Relaxed point defects in PbMoO4 (I41/a)

Each is one defect in a periodic cell, named by the atoms that it adds and removes. Nearby atoms may have rearranged, and its site needn't be the most stable one. Unless it was free, the lattice is the bulk crystal's, which may come from another functional.

One interstitial H atom (HMo10O40Pb10, charge +1), loosely relaxed in r2SCAN+rVV10:
61
Lattice="8.1419 2.714 -5.9823 -2.714 8.1419 -5.9823 8.1419 2.714 5.9823" pbc="T T T"
H 5.549 9.79 -9.787
O 6.079 10.648 -9.595
O 7.424 8.081 -8.448
O 8.889 10.872 -8.439
Mo 8.159 6.804 -7.469
Pb 5.43 9.455 -7.235
O 6.882 6.058 -6.495
O 3.973 7.548 -6.473
O 9.434 7.547 -6.469
O 6.898 3.402 -5.495
O 3.999 4.81 -5.479
O 9.393 4.814 -5.426
O 1.468 8.732 -5.444
O 6.882 8.712 -5.412
O 3.984 10.285 -5.428
O 9.402 10.293 -5.449
Mo 2.73 4.052 -4.506
Mo 8.124 4.082 -4.477
Pb 0.144 6.741 -4.505
Pb 5.404 6.77 -4.451
Pb 10.882 6.813 -4.505
Mo 2.711 9.513 -4.451
Mo 8.152 9.51 -4.454
Pb 10.776 12.207 -4.502
O 12.941 11.003 -3.616
O 3.472 2.767 -3.525
O 1.993 5.335 -3.52
O 7.351 5.332 -3.523
O 3.475 8.249 -3.472
O 8.954 8.274 -3.477
O 7.387 10.771 -3.47
O 9.96 5.103 -2.604
O 0.781 2.808 -2.458
O 6.206 2.822 -2.487
O 4.669 5.337 -2.458
O 6.213 8.223 -2.495
O 11.668 8.304 -2.51
O 10.134 10.81 -2.491
Pb 2.715 1.365 -1.508
Mo 10.829 4.011 -1.507
Mo 5.443 4.069 -1.485
Pb 2.738 6.781 -1.474
Pb 8.143 6.793 -1.499
Pb 13.563 6.816 -1.544
Mo 5.442 9.513 -1.536
Mo 10.863 9.522 -1.509
O 12.07 4.873 -0.579
O 9.599 8.727 -0.553
O 4.175 3.317 -0.488
O 9.592 3.257 -0.475
O 6.711 4.84 -0.514
O 4.187 8.774 -0.528
O 6.692 10.27 -0.539
O 9.59 6.035 0.492
O 6.749 7.528 0.459
O 4.169 6.088 0.561
Pb 8.144 4.117 1.523
Mo 5.467 6.869 1.479
O 4.631 2.628 2.501
O 6.203 5.622 2.496
O 7.372 2.642 3.476

One interstitial H atom (HMo10O40Pb10, charge -1), loosely relaxed in r2SCAN+rVV10:
61
Lattice="8.1419 2.714 -5.9823 -2.714 8.1419 -5.9823 8.1419 2.714 5.9823" pbc="T T T"
O 6.159 10.89 -9.593
O 7.4 8.04 -8.458
O 8.787 10.867 -8.207
Mo 8.168 6.787 -7.466
Pb 5.442 9.537 -7.549
O 6.926 6.023 -6.458
O 3.944 7.528 -6.457
O 9.442 7.553 -6.488
O 6.854 3.311 -5.53
O 3.97 4.846 -5.468
O 9.438 4.819 -5.482
O 1.425 8.731 -5.483
O 6.905 8.714 -5.466
O 4.015 10.231 -5.527
O 9.436 10.181 -5.415
Pb 10.812 12.26 -4.617
Mo 2.713 4.12 -4.456
Mo 8.138 4.052 -4.549
Pb -0.023 6.783 -4.467
Pb 5.434 6.781 -4.516
Pb 10.888 6.765 -4.453
Mo 2.727 9.495 -4.549
Mo 8.162 9.427 -4.443
O 12.8 10.728 -3.565
O 3.498 2.855 -3.498
O 7.424 5.302 -3.517
O 1.943 5.387 -3.479
O 3.442 8.245 -3.518
O 8.922 8.152 -3.465
O 7.386 10.714 -3.505
O 0.791 2.817 -2.466
O 6.209 2.844 -2.489
O 4.661 5.34 -2.508
O 6.207 8.233 -2.522
O 11.614 8.233 -2.481
O 10.069 10.732 -2.453
O 10.219 5.431 -2.23
Pb 13.576 6.737 -1.563
Pb 2.719 1.351 -1.523
Mo 5.412 4.083 -1.508
Pb 8.209 6.726 -1.484
Pb 2.666 6.816 -1.477
Mo 5.456 9.474 -1.503
Mo 10.843 9.476 -1.479
Mo 10.857 4.072 -1.234
O 9.218 3.318 -0.713
O 12.49 4.834 -0.698
O 4.155 3.278 -0.544
O 6.644 4.855 -0.487
O 4.223 8.688 -0.49
O 9.578 8.696 -0.497
O 6.721 10.272 -0.54
H 10.867 4.041 0.462
O 4.146 5.969 0.479
O 9.598 6.051 0.548
O 6.72 7.589 0.486
Pb 8.192 4.009 1.365
Mo 5.43 6.78 1.426
O 4.714 2.661 2.372
O 6.205 5.549 2.417
O 7.375 2.573 3.505

One interstitial H atom (HMo10O40Pb10, atomic moments summing to 0.9 μB), loosely relaxed in r2SCAN+rVV10:
61
Lattice="8.1419 2.714 -5.9823 -2.714 8.1419 -5.9823 8.1419 2.714 5.9823" pbc="T T T"
H 5.537 9.834 -9.955
O 6.056 10.65 -9.67
O 8.867 10.915 -8.45
O 7.408 8.06 -8.425
Mo 8.174 6.784 -7.465
Pb 5.431 9.471 -7.321
O 6.938 5.999 -6.457
O 9.449 7.538 -6.485
O 4.001 7.568 -6.492
O 3.982 4.839 -5.485
O 9.498 4.809 -5.452
O 1.478 8.72 -5.455
O 9.372 10.272 -5.492
O 6.774 3.318 -5.41
O 6.875 8.705 -5.439
O 4.001 10.277 -5.427
Mo 2.721 4.073 -4.498
Mo 8.115 4.175 -4.516
Pb 0.099 6.764 -4.514
Pb 5.432 6.764 -4.453
Pb 10.873 6.776 -4.48
Mo 2.719 9.509 -4.458
Mo 8.145 9.502 -4.476
Pb 10.841 12.285 -4.494
O 12.905 10.929 -3.592
O 3.491 2.816 -3.514
O 1.969 5.344 -3.509
O 7.296 5.411 -3.506
O 3.472 8.257 -3.457
O 8.942 8.259 -3.496
O 7.378 10.77 -3.499
O 0.796 2.809 -2.477
O 6.188 2.811 -2.452
O 9.999 5.196 -2.547
O 6.21 8.219 -2.505
O 11.665 8.281 -2.494
O 10.117 10.773 -2.47
O 4.639 5.343 -2.446
Pb 2.721 1.361 -1.477
Mo 10.835 4.044 -1.489
Mo 5.431 4.081 -1.477
Pb 2.73 6.787 -1.464
Pb 8.128 6.784 -1.527
Mo 5.444 9.505 -1.534
Mo 10.874 9.508 -1.493
Pb 13.612 6.783 -1.435
O 6.718 10.254 -0.563
O 4.177 3.313 -0.478
O 9.578 3.285 -0.486
O 6.697 4.845 -0.498
O 12.1 4.868 -0.549
O 9.608 8.713 -0.526
O 4.197 8.756 -0.525
O 9.597 6.019 0.508
O 4.179 6.061 0.536
O 6.737 7.542 0.478
Pb 8.145 4.107 1.519
Mo 5.461 6.836 1.484
O 4.644 2.619 2.495
O 6.216 5.602 2.502
O 7.382 2.638 3.485

One interstitial H atom (HMo10O40Pb10, charge +1), loosely relaxed in HSE06:
61
Lattice="8.1419 2.714 -5.9823 -2.714 8.1419 -5.9823 8.1419 2.714 5.9823" pbc="T T T"
H 5.552 9.796 -9.786
O 6.067 10.65 -9.603
O 7.444 8.073 -8.434
O 8.876 10.873 -8.428
Mo 8.163 6.801 -7.468
Pb 5.432 9.455 -7.228
O 6.889 6.072 -6.506
O 3.97 7.535 -6.485
O 9.43 7.528 -6.478
O 6.904 3.422 -5.482
O 3.995 4.793 -5.471
O 9.382 4.796 -5.413
O 1.472 8.749 -5.433
O 6.886 8.729 -5.401
O 3.979 10.269 -5.419
O 9.399 10.275 -5.438
Mo 2.731 4.053 -4.508
Mo 8.124 4.076 -4.473
Pb 0.151 6.736 -4.502
Pb 10.887 6.819 -4.512
Mo 2.711 9.514 -4.453
Mo 8.153 9.511 -4.455
Pb 10.77 12.198 -4.496
Pb 5.402 6.771 -4.448
O 12.953 10.997 -3.621
O 3.459 2.773 -3.54
O 2.009 5.329 -3.533
O 7.369 5.322 -3.534
O 3.458 8.255 -3.486
O 8.936 8.276 -3.488
O 7.406 10.767 -3.482
O 9.976 5.103 -2.591
O 6.186 2.828 -2.475
O 6.196 8.229 -2.486
O 11.651 8.306 -2.499
O 10.148 10.804 -2.477
O 0.767 2.812 -2.449
O 4.686 5.334 -2.449
Pb 2.716 1.367 -1.515
Mo 10.827 4.004 -1.511
Mo 5.44 4.07 -1.485
Pb 2.738 6.778 -1.475
Pb 8.134 6.798 -1.492
Pb 13.562 6.817 -1.548
Mo 5.441 9.513 -1.535
Mo 10.866 9.523 -1.509
O 12.063 4.855 -0.595
O 9.604 8.744 -0.565
O 6.687 10.257 -0.552
O 4.178 3.334 -0.5
O 9.597 3.27 -0.486
O 6.705 4.823 -0.526
O 4.191 8.791 -0.538
O 9.597 6.051 0.501
O 6.741 7.514 0.47
O 4.175 6.11 0.573
Pb 8.145 4.119 1.522
Mo 5.466 6.876 1.482
O 4.647 2.624 2.489
O 6.185 5.632 2.486
O 7.389 2.637 3.488

One interstitial H atom (HMo10O40Pb10, atomic moments summing to 0.9 μB), loosely relaxed in HSE06:
61
Lattice="8.1419 2.714 -5.9823 -2.714 8.1419 -5.9823 8.1419 2.714 5.9823" pbc="T T T"
H 5.544 9.871 -9.971
O 6.044 10.663 -9.676
O 7.429 8.051 -8.411
O 8.846 10.917 -8.439
Mo 8.178 6.786 -7.465
Pb 5.427 9.464 -7.314
O 6.947 6.021 -6.465
O 3.999 7.547 -6.504
O 9.455 7.517 -6.498
O 3.975 4.818 -5.473
O 9.377 10.249 -5.48
O 6.759 3.328 -5.415
O 9.5 4.779 -5.446
O 1.479 8.74 -5.444
O 6.881 8.729 -5.433
O 4.001 10.257 -5.416
Mo 2.715 4.076 -4.5
Mo 8.111 4.18 -4.529
Pb 0.108 6.766 -4.514
Pb 10.886 6.78 -4.481
Mo 2.722 9.505 -4.46
Mo 8.149 9.504 -4.479
Pb 10.846 12.303 -4.498
Pb 5.436 6.762 -4.445
O 12.917 10.913 -3.592
O 3.469 2.825 -3.526
O 1.981 5.344 -3.523
O 7.295 5.397 -3.516
O 3.45 8.257 -3.468
O 8.915 8.256 -3.51
O 7.398 10.766 -3.513
O 0.777 2.812 -2.463
O 10.027 5.213 -2.524
O 6.188 8.222 -2.495
O 11.634 8.286 -2.485
O 10.138 10.768 -2.459
O 6.161 2.813 -2.435
O 4.654 5.34 -2.432
Pb 2.723 1.354 -1.477
Mo 10.836 4.045 -1.49
Mo 5.428 4.08 -1.474
Pb 2.732 6.786 -1.46
Pb 8.127 6.782 -1.529
Mo 5.446 9.501 -1.532
Mo 10.874 9.509 -1.494
Pb 13.62 6.78 -1.418
O 12.099 4.844 -0.56
O 6.714 10.235 -0.572
O 4.179 3.329 -0.486
O 9.581 3.303 -0.503
O 6.698 4.824 -0.514
O 9.612 8.74 -0.531
O 4.202 8.767 -0.536
O 9.596 6.035 0.521
O 4.182 6.08 0.544
O 6.73 7.523 0.489
Pb 8.143 4.108 1.519
Mo 5.458 6.838 1.485
O 4.666 2.611 2.48
O 6.195 5.605 2.484
O 7.401 2.633 3.503

One interstitial H atom (HMo10O40Pb10, charge -1), relaxed in HSE06:
61
Lattice="8.1419 2.714 -5.9823 -2.714 8.1419 -5.9823 8.1419 2.714 5.9823" pbc="T T T"
O 6.153 10.9 -9.606
O 7.418 8.034 -8.447
O 8.769 10.86 -8.192
Mo 8.168 6.786 -7.465
Pb 5.455 9.562 -7.54
O 6.93 6.043 -6.466
O 3.942 7.512 -6.466
O 9.437 7.537 -6.499
O 6.862 3.332 -5.517
O 3.962 4.827 -5.453
O 9.437 4.806 -5.47
O 1.427 8.746 -5.471
O 6.914 8.738 -5.452
O 4.008 10.213 -5.514
O 9.442 10.166 -5.398
Pb 10.815 12.259 -4.633
Mo 2.709 4.118 -4.453
Mo 8.143 4.055 -4.549
Pb -0.027 6.771 -4.471
Pb 5.435 6.78 -4.52
Pb 10.892 6.778 -4.456
Mo 2.724 9.493 -4.549
Mo 8.166 9.433 -4.442
O 12.82 10.724 -3.576
O 3.477 2.855 -3.508
O 7.447 5.299 -3.529
O 1.965 5.385 -3.486
O 3.419 8.246 -3.53
O 8.898 8.157 -3.474
O 7.406 10.713 -3.511
O 6.192 2.849 -2.475
O 4.683 5.335 -2.499
O 6.186 8.234 -2.51
O 11.594 8.239 -2.468
O 0.774 2.818 -2.45
O 10.087 10.73 -2.44
O 10.234 5.43 -2.217
Pb 13.561 6.709 -1.554
Pb 2.72 1.352 -1.518
Mo 5.412 4.082 -1.506
Pb 8.215 6.728 -1.48
Pb 2.664 6.813 -1.472
Mo 5.456 9.472 -1.503
Mo 10.844 9.479 -1.477
Mo 10.857 4.07 -1.252
O 9.227 3.338 -0.718
O 12.482 4.808 -0.707
O 4.154 3.296 -0.557
O 6.718 10.254 -0.554
O 6.64 4.837 -0.498
O 4.226 8.705 -0.501
O 9.582 8.717 -0.509
H 10.864 4.046 0.431
O 4.153 5.989 0.488
O 6.715 7.568 0.492
O 9.59 6.075 0.567
Pb 8.191 4.008 1.349
Mo 5.432 6.78 1.428
O 4.719 2.649 2.361
O 6.186 5.55 2.406
O 7.389 2.565 3.515
